Relaxed structures: Fm-3m CdO(100) on Fm-3m K2PtCl6(100)

4 cells of CdO(100) on 1 of K2PtCl6(100), with [01-1] along [011]; the film is strained by +2.7% and +2.7% in the plane and −2.2% along its normal. The learned potential PET-MAD placed the film on the substrate, for up to three pairs of terminations. DFT then relaxed up to 6 Å on each side of the interface, with the rest of the substrate held and the rest of the film rigid, and the same atoms of each slab alone.

The interface (40 Cd, 24 Cl, 8 K, 40 O and 4 Pt atoms), relaxed in r2SCAN+rVV10:
116
Lattice="6.8319 0 0 0 6.8319 0 0 0 56" pbc="T T F"
Cl 3.388 3.41 6.803
K 3.358 6.827 7.264
Cl 1.765 1.764 9.216
Cl 5.075 1.769 9.167
Pt 3.417 3.411 9.156
Cl 1.751 5.043 9.206
Cl 5.064 5.064 9.169
Cl 3.441 3.414 11.481
K 0.003 3.412 11.587
K 3.419 6.827 11.665
Cl 6.825 6.83 11.711
Pt 0 0 14.044
Cl 1.645 1.645 14.044
Cl 5.187 1.645 14.044
Cl 1.645 5.187 14.044
Cl 5.187 5.187 14.044
Cl 0 0 16.371
K 3.416 0 16.459
K 0 3.416 16.459
Cl 3.416 3.416 16.548
Cl 1.771 1.771 18.875
Cl 5.061 1.771 18.875
Pt 3.416 3.416 18.875
Cl 1.771 5.061 18.875
Cl 5.061 5.061 18.875
Cl 3.413 3.409 21.2
K 3.42 0.004 21.339
K 0.01 3.418 21.264
Cl 0.034 0.028 21.401
Cl 5.18 1.624 23.715
Cl 1.665 5.182 23.718
Cl 5.186 5.184 23.656
Pt 0.013 6.822 23.736
Cl 1.657 1.639 23.769
K 6.747 3.454 25.637
Cl 6.768 6.795 26.069
O 6.468 3.663 28.407
O 3.033 3.711 28.499
Cd 1.218 5.247 28.525
Cd 4.581 5.295 28.547
O 2.493 0.257 28.591
Cd 0.855 1.769 28.573
Cd 4.249 1.847 28.56
O 5.83 0.295 28.662
O 1.007 1.941 30.844
Cd 2.741 3.619 30.831
Cd 6.159 3.616 30.806
O 1.02 5.314 30.826
O 4.448 5.309 30.848
Cd 2.714 0.193 30.856
Cd 6.118 0.194 30.878
O 4.419 1.954 30.854
O 2.726 0.204 33.125
O 6.142 0.204 33.125
Cd 1.018 1.912 33.125
Cd 4.434 1.912 33.125
O 2.726 3.62 33.125
O 6.142 3.62 33.125
Cd 1.018 5.328 33.125
Cd 4.434 5.328 33.125
Cd 2.726 0.204 35.425
Cd 6.142 0.204 35.425
O 1.018 1.912 35.425
O 4.434 1.912 35.425
Cd 2.726 3.62 35.425
Cd 6.142 3.62 35.425
O 1.018 5.328 35.425
O 4.434 5.328 35.425
O 2.726 0.204 37.725
O 6.142 0.204 37.725
Cd 1.018 1.912 37.725
Cd 4.434 1.912 37.725
O 2.726 3.62 37.725
O 6.142 3.62 37.725
Cd 1.018 5.328 37.725
Cd 4.434 5.328 37.725
Cd 2.726 0.204 40.025
Cd 6.142 0.204 40.025
O 1.018 1.912 40.025
O 4.434 1.912 40.025
Cd 2.726 3.62 40.025
Cd 6.142 3.62 40.025
O 1.018 5.328 40.025
O 4.434 5.328 40.025
O 2.726 0.204 42.325
O 6.142 0.204 42.325
Cd 1.018 1.912 42.325
Cd 4.434 1.912 42.325
O 2.726 3.62 42.325
O 6.142 3.62 42.325
Cd 1.018 5.328 42.325
Cd 4.434 5.328 42.325
Cd 2.726 0.204 44.626
Cd 6.142 0.204 44.626
O 1.018 1.912 44.626
O 4.434 1.912 44.626
Cd 2.726 3.62 44.626
Cd 6.142 3.62 44.626
O 1.018 5.328 44.626
O 4.434 5.328 44.626
O 2.724 0.204 46.903
O 6.14 0.204 46.903
Cd 1.017 1.911 46.91
Cd 4.433 1.911 46.91
O 2.724 3.62 46.903
O 6.14 3.62 46.903
Cd 1.017 5.327 46.91
Cd 4.433 5.327 46.91
Cd 2.727 0.204 49.179
Cd 6.143 0.204 49.179
O 1.015 1.911 49.199
O 4.431 1.911 49.199
Cd 2.727 3.62 49.179
Cd 6.143 3.62 49.179
O 1.015 5.327 49.199
O 4.431 5.327 49.199

The strained slab of Fm-3m CdO(100) alone (40 Cd and 40 O atoms), relaxed in r2SCAN+rVV10:
80
Lattice="6.8319 0 0 0 6.8319 0 0 0 34.56" pbc="T T F"
O 2.893 0.206 6.955
O 6.31 0.206 6.956
Cd 1.016 1.915 6.97
Cd 4.433 1.915 6.971
O 2.555 3.62 6.956
O 5.972 3.623 6.954
Cd 1.019 5.331 6.972
Cd 4.436 5.331 6.971
Cd 2.733 0.206 9.245
Cd 6.148 0.206 9.245
Cd 2.717 3.621 9.245
Cd 6.134 3.621 9.245
O 1.018 1.914 9.256
O 4.433 1.915 9.256
O 1.019 5.329 9.256
O 4.435 5.33 9.256
O 2.727 0.207 11.531
O 6.143 0.207 11.531
Cd 1.019 1.915 11.531
Cd 4.435 1.915 11.531
O 2.727 3.623 11.531
O 6.143 3.623 11.531
Cd 1.019 5.331 11.531
Cd 4.435 5.331 11.531
Cd 2.727 0.207 13.832
Cd 6.143 0.207 13.832
O 1.019 1.915 13.832
O 4.435 1.915 13.832
Cd 2.727 3.623 13.832
Cd 6.143 3.623 13.832
O 1.019 5.331 13.832
O 4.435 5.331 13.832
O 2.727 0.207 16.132
O 6.143 0.207 16.132
Cd 1.019 1.915 16.132
Cd 4.435 1.915 16.132
O 2.727 3.623 16.132
O 6.143 3.623 16.132
Cd 1.019 5.331 16.132
Cd 4.435 5.331 16.132
Cd 2.727 0.207 18.432
Cd 6.143 0.207 18.432
O 1.019 1.915 18.432
O 4.435 1.915 18.432
Cd 2.727 3.623 18.432
Cd 6.143 3.623 18.432
O 1.019 5.331 18.432
O 4.435 5.331 18.432
O 2.727 0.207 20.732
O 6.143 0.207 20.732
Cd 1.019 1.915 20.732
Cd 4.435 1.915 20.732
O 2.727 3.623 20.732
O 6.143 3.623 20.732
Cd 1.019 5.331 20.732
Cd 4.435 5.331 20.732
Cd 2.727 0.207 23.032
Cd 6.143 0.207 23.032
O 1.019 1.915 23.032
O 4.435 1.915 23.032
Cd 2.727 3.623 23.032
Cd 6.143 3.623 23.032
O 1.019 5.331 23.032
O 4.435 5.331 23.032
O 2.726 0.206 25.309
O 6.142 0.206 25.309
Cd 1.018 1.913 25.317
Cd 4.434 1.913 25.317
O 2.726 3.622 25.309
O 6.142 3.622 25.309
Cd 1.018 5.329 25.317
Cd 4.434 5.329 25.317
Cd 2.728 0.206 27.586
Cd 6.144 0.206 27.586
O 1.017 1.914 27.606
O 4.433 1.914 27.606
Cd 2.728 3.622 27.586
Cd 6.144 3.622 27.586
O 1.017 5.33 27.606
O 4.433 5.33 27.606
